Relaxed surfaces of AlInCu2O4 (P2/c)

Miller indices refer to the conventional cell with roughly a = 6.0 Å, b = 6.2 Å, c = 5.3 Å, beta = 107.2°. A slab's termination, or an adsorbate's site, needn't be the most stable one. Unless it was free, the lattice is the bulk crystal's, which may come from another functional.

A (001) slab (6 Al, 12 Cu, 6 In and 24 O atoms), relaxed in r2SCAN:
48
Lattice="5.9777 0 0 0 6.2289 0 0 0 28.1608" pbc="T T F"
O 0.853 5.642 7.274
O 0.891 2.125 7.411
Cu 2.663 2.115 7.805
In 5.834 3.9 7.762
Cu 2.617 5.632 7.88
Al 5.804 0.741 7.98
O 4.479 2.157 8.106
O 4.425 5.586 8.354
O 0.053 0.647 9.801
O 0.014 4.052 9.912
In 4.729 2.321 10.275
Al 4.798 5.492 10.301
Cu 1.81 0.624 10.39
Cu 1.789 4.1 10.351
O 3.579 4.079 10.726
O 3.573 0.623 10.927
O 5.254 5.588 12.209
O 5.218 2.167 12.388
Al 4.03 0.72 12.822
Cu 1.029 2.135 12.793
In 4.035 3.93 12.835
Cu 1.031 5.596 12.826
O 2.813 2.165 13.22
O 2.782 5.593 13.448
O 4.468 0.636 14.712
O 4.437 4.064 14.941
Cu 0.242 0.633 15.334
In 3.215 2.299 15.326
Al 3.221 5.509 15.338
Cu 0.244 4.094 15.368
O 2.032 4.062 15.773
O 1.996 0.641 15.952
O 3.677 5.606 17.234
O 3.671 2.15 17.435
Cu 5.461 2.129 17.81
Cu 5.44 5.605 17.771
Al 2.452 0.737 17.86
In 2.521 3.908 17.885
O 1.259 2.177 18.249
O 1.219 5.581 18.359
O 2.825 0.643 19.807
O 2.772 4.072 20.055
Al 1.446 5.488 20.181
Cu 4.633 0.597 20.281
In 1.417 2.329 20.399
Cu 4.587 4.114 20.356
O 0.381 4.104 20.75
O 0.42 0.587 20.887

A (12-1) slab (8 Al, 16 Cu, 8 In and 32 O atoms), relaxed in r2SCAN:
64
Lattice="6.6886 0 0 1.1927 10.9368 0 0 0 23.521" pbc="T T F"
O 4.126 3.051 7.171
O 5.654 0.073 7.438
O 2.692 6.07 7.433
O 1.438 8.522 7.699
Cu 2.657 2.132 7.788
In 5.836 2.116 7.863
In 4.38 4.971 7.946
Cu 5.216 10.285 7.888
Cu 1.187 5.185 8.03
Cu 6.509 7.778 8.138
Al 1.683 10.275 8.081
Al 2.991 7.689 8.17
O 3.528 9.563 8.237
O 1.118 1.225 8.253
O 6.381 4.219 8.533
O 4.852 7.037 8.541
O 1.442 10.296 9.904
O 5.553 2.285 10.002
O 2.874 7.441 9.999
O 4.258 4.845 10.102
Al 4.614 6.705 10.446
In 3.372 9.535 10.435
In 0.747 1.384 10.466
Al 5.999 4.074 10.475
Cu 1.242 6.691 10.473
Cu 6.657 9.345 10.483
Cu 2.64 4.125 10.615
Cu 4.073 1.435 10.651
O 6.309 5.906 10.89
O 5.117 8.477 10.975
O 1.02 3.403 11.1
O 2.571 0.561 11.203
O 4.118 6.534 12.318
O 5.669 3.692 12.421
O 2.764 9.555 12.546
O 0.38 1.189 12.631
Cu 4.048 2.97 12.906
Cu 2.616 5.66 12.87
Cu 5.446 0.404 13.048
Al 0.69 3.021 13.046
Cu 1.224 8.687 13.038
Al 2.075 0.391 13.075
In 5.941 5.711 13.055
In 4.51 8.497 13.086
O 2.431 2.25 13.419
O 1.136 4.81 13.519
O 5.008 10.591 13.522
O 6.44 7.736 13.617
O 1.836 0.058 14.98
O 6.996 2.876 14.988
O 5.571 5.871 15.268
O 4.353 8.469 15.285
Al 6.198 7.757 15.44
Cu 1.372 10.254 15.383
Al 4.89 10.343 15.351
Cu 5.502 1.91 15.491
In 2.309 2.124 15.575
Cu 2.665 7.747 15.633
In 0.852 4.979 15.659
Cu 4.032 4.963 15.733
O 6.443 9.51 15.822
O 3.997 1.025 16.088
O 1.034 7.022 16.083
O 2.562 4.044 16.35
